Relaxed surfaces of LaLuC3N6 (R3c)

Miller indices refer to the conventional cell with roughly a = 6.4 Å, c = 29.6 Å. A slab's termination, or an adsorbate's site, needn't be the most stable one. Unless it was free, the lattice is the bulk crystal's, which may come from another functional.

A (01-12) slab (12 C, 4 La, 4 Lu and 24 N atoms), relaxed in r2SCAN with the first 16 atoms held:
44
Lattice="6.6335 0 0 0 10.6293 0 0 0 25.2777" pbc="T T F"
N 2.167 0.027 10.766
La 3.317 4.097 10.793
N 1.15 5.342 10.766
La 0 9.412 10.793
C 2.49 0.991 11.447
C 0.827 6.305 11.447
N 2.822 1.97 12.099
N 0.495 7.285 12.099
N 3.99 4.409 13.179
N 5.961 9.724 13.179
C 5.549 0.114 13.718
C 4.401 5.428 13.718
N 5.162 1.127 14.281
Lu 3.317 2.466 14.269
N 4.788 6.442 14.281
Lu 0 7.781 14.269
N 2.629 1.147 7.929
N 0.688 6.461 7.929
C 2.231 2.193 8.377
C 1.086 7.507 8.377
N 1.839 3.269 8.874
N 1.478 8.584 8.874
Lu 0.079 4.633 8.986
Lu 3.238 9.948 8.986
N 5.278 2.941 9.614
N 4.672 8.256 9.614
N 5.141 0.499 9.743
C 5.231 1.718 9.669
N 4.809 5.813 9.743
C 4.72 7.033 9.669
N 1.95 0.807 15.047
C 1.404 4.899 15.045
N 1.367 6.122 15.047
C 1.912 10.214 15.045
N 1.476 3.676 15.051
N 1.841 8.991 15.051
La 6.563 1.984 16.103
N 4.457 3.209 16.141
La 3.387 7.298 16.103
N 5.493 8.523 16.141
C 4.091 4.245 16.728
C 5.859 9.559 16.728
N 3.726 5.254 17.283
N 6.224 10.569 17.283

A (11-20) slab (24 C, 8 La, 8 Lu and 48 N atoms), relaxed in r2SCAN:
88
Lattice="10.6293 0 0 -4.1398 10.7178 0 0 0 28.5774" pbc="T T F"
N 3.215 1.851 7.994
N 1.144 7.905 7.955
C -0.06 8.098 7.982
N -1.271 8.293 8.026
C 2.241 1.243 8.36
N -0.111 3.524 8.563
N 1.227 0.639 8.762
C 0.867 4.189 8.791
N 1.897 4.844 9.052
La -3.085 8.968 9.185
La 3.984 3.602 9.346
Lu 2.355 7.009 9.432
N 4.519 6.093 9.506
Lu -0.601 1.654 9.592
N 5.176 10.202 9.607
C 5.493 6.573 10.085
C 4.248 9.544 10.057
N 3.329 8.858 10.498
N 6.466 7.073 10.628
N 8.19 2.434 10.714
N 5.746 2.533 10.819
C 6.968 2.477 10.751
N 1.102 7.091 11.269
N 0.459 2.34 11.442
C 1.674 2.494 11.416
N 2.883 2.65 11.37
N -2.106 9.031 11.463
C 0.052 6.558 11.599
C -1.124 9.684 11.792
N -0.996 6.045 11.956
N -0.13 10.31 12.135
Lu 7.684 7.167 12.568
La 2.017 9.005 12.636
Lu 4.538 1.751 12.652
La -1.313 3.676 12.659
N 7.204 4.999 13.125
N 6.454 0.663 13.33
C 6.234 4.337 13.461
C 7.468 1.212 13.738
N 5.281 3.643 13.787
N 6.067 7.975 13.95
N 8.476 1.786 14.118
C 4.849 7.932 14.051
N 3.632 7.9 14.18
N -1.683 7.9 14.397
N 3.162 1.786 14.46
C -0.466 7.932 14.526
N 0.752 7.975 14.628
C 2.154 1.212 14.839
N -0.034 3.643 14.791
C 0.919 4.337 15.116
N 1.14 0.663 15.247
N 1.89 4.999 15.453
Lu 9.852 1.751 15.925
La 4.001 3.676 15.918
La -3.297 9.005 15.941
Lu 2.369 7.167 16.01
N 5.184 10.31 16.442
N 4.319 6.045 16.621
C 4.191 9.684 16.785
C 5.366 6.558 16.979
N 5.773 2.34 17.136
N 3.209 9.031 17.114
C 6.988 2.494 17.162
N 8.197 2.65 17.208
N 6.417 7.091 17.308
N 0.432 2.533 17.759
C 1.653 2.477 17.826
N 2.876 2.434 17.864
N 1.152 7.073 17.949
N -1.985 8.858 18.08
C 0.179 6.573 18.492
C -1.067 9.544 18.52
Lu 4.714 1.654 18.985
N -0.139 10.202 18.97
N -0.795 6.093 19.071
Lu 7.67 7.009 19.146
La -1.331 3.602 19.231
La 2.23 8.968 19.392
N 7.212 4.844 19.525
N 6.542 0.639 19.816
C 6.182 4.189 19.787
N 5.203 3.524 20.015
C 7.555 1.243 20.217
N 8.53 1.851 20.583
N 6.458 7.905 20.622
C 5.254 8.098 20.595
N 4.044 8.293 20.552

A (10-11) slab (12 C, 4 La, 4 Lu and 24 N atoms), relaxed in r2SCAN with the first 15 atoms held:
44
Lattice="6.6335 0 0 -3.3167 10.0986 0 0 0 26.6408" pbc="T T F"
La 0 4.313 11.324
C 1.911 1.67 11.682
N 1.823 0.627 12.316
Lu 3.317 9.279 12.315
N 1.471 8.151 13.036
C 1.084 6.993 13.097
N 0.673 5.843 13.18
N 5.483 0.848 13.461
C 5.807 2.027 13.527
N -0.495 3.203 13.559
N -1.966 8.314 13.878
La 0 9.907 14.144
C -1.911 7.264 14.503
Lu 0 4.774 15.135
N -1.823 6.221 15.136
N 1.654 0.106 7.718
C 2.298 1.143 7.867
N 2.942 2.167 8.021
N 2.027 6.981 8.042
La 3.241 8.974 8.549
C 1.743 6.054 8.764
N 1.5 5.082 9.504
Lu 3.245 3.623 9.553
N 4.556 5.442 10.344
N 5.776 0.215 10.427
C 5.425 1.389 10.397
N 5.098 2.562 10.388
C 4.252 6.616 10.511
N 3.949 7.799 10.653
N 1.962 2.741 11.099
C 2.172 2.491 15.929
N 1.87 3.665 15.886
N 2.497 1.3 15.983
N 1.197 6.488 16.215
C 0.97 7.678 16.315
N 0.733 8.885 16.373
N -1.279 3.928 16.798
La 3.414 5.526 17.027
C 4.985 2.977 17.503
Lu 3.34 0.313 17.775
N 4.546 2.095 18.21
N 3.895 7.337 18.34
C -2.113 8.36 18.587
N -1.488 9.383 18.83

A (02-21) slab (24 C, 8 La, 8 Lu and 48 N atoms), relaxed in r2SCAN with the first 33 atoms held:
88
Lattice="6.6335 0 0 -3.3167 19.923 0 0 0 26.7533" pbc="T T F"
N 1.494 15.913 11.294
C 2.49 2.108 11.421
La 3.317 19.729 11.385
N 2.822 3.227 11.786
N 1.966 13.157 12.109
N 3.99 5.867 12.17
Lu 0 9.407 12.313
C 4.401 6.993 12.415
C 1.911 11.974 12.411
N -2.167 15.801 12.454
N 4.788 8.121 12.685
N 1.823 10.794 12.723
La 0 14.61 12.815
C -2.49 16.912 12.851
N -2.822 18.031 13.215
N 1.351 8.038 13.538
N 5.961 0.748 13.599
Lu 3.317 4.288 13.742
C 5.549 1.874 13.845
C 1.406 6.855 13.84
N -1.15 10.682 13.883
N 5.162 3.002 14.114
N 1.494 5.675 14.153
La 3.317 9.491 14.244
C -0.827 11.793 14.28
N -0.495 12.912 14.645
N 1.966 2.919 14.968
N 0.673 15.552 15.029
Lu 3.317 19.092 15.172
C 1.911 1.736 15.27
N 4.467 5.563 15.313
C 1.084 16.678 15.274
N 1.471 17.806 15.544
N -1.289 8.32 7.451
C 5.118 7.2 7.821
N 2.779 1.311 7.985
C 2.373 2.431 8.113
N 4.925 6.021 8.208
N 1.532 11.285 8.165
N 1.957 3.607 8.277
Lu 0.128 4.784 8.418
La -0.393 10.268 8.584
C 2.257 12.165 8.66
N 2.971 13.016 9.132
N -2.561 16.139 9.432
N 5.491 3.525 9.583
N 1.242 6.23 9.599
C -2.218 17.277 9.561
Lu -0.089 19.7 9.557
N -1.874 18.473 9.721
C 5.311 2.323 9.784
La 3.418 4.949 9.941
C 0.858 7.357 9.937
N 5.094 1.153 9.982
N 0.485 8.465 10.248
N 1.349 18.245 10.546
Lu 3.318 14.503 10.737
N -0.943 10.907 10.844
C 1.403 17.071 10.911
N 2.167 0.983 11.068
C -1.225 12.078 11.091
N -1.483 13.235 11.347
N 1.841 0.551 15.596
C 4.253 6.691 15.706
La 0.029 4.424 15.881
N 4.027 7.847 16.071
N -1.936 17.682 16.352
N 2.531 10.377 16.488
Lu -0.034 13.964 16.602
C -1.936 16.513 16.649
C 2.189 11.524 16.707
N 5.515 0.307 16.82
N 1.866 12.683 16.943
N -1.904 15.318 16.968
La 0.085 19.181 17.037
C 5.883 1.47 17.117
N -0.39 2.576 17.401
N 0.42 6.125 17.481
Lu 3.406 8.869 17.896
N -1.344 12.688 17.96
C 1.104 6.949 18.05
N 1.175 15.18 18.202
La 3.276 14.06 18.324
C -1.689 11.575 18.405
C 0.754 16.332 18.472
N 1.799 7.792 18.631
N 0.34 17.432 18.724
N 4.523 10.54 18.862
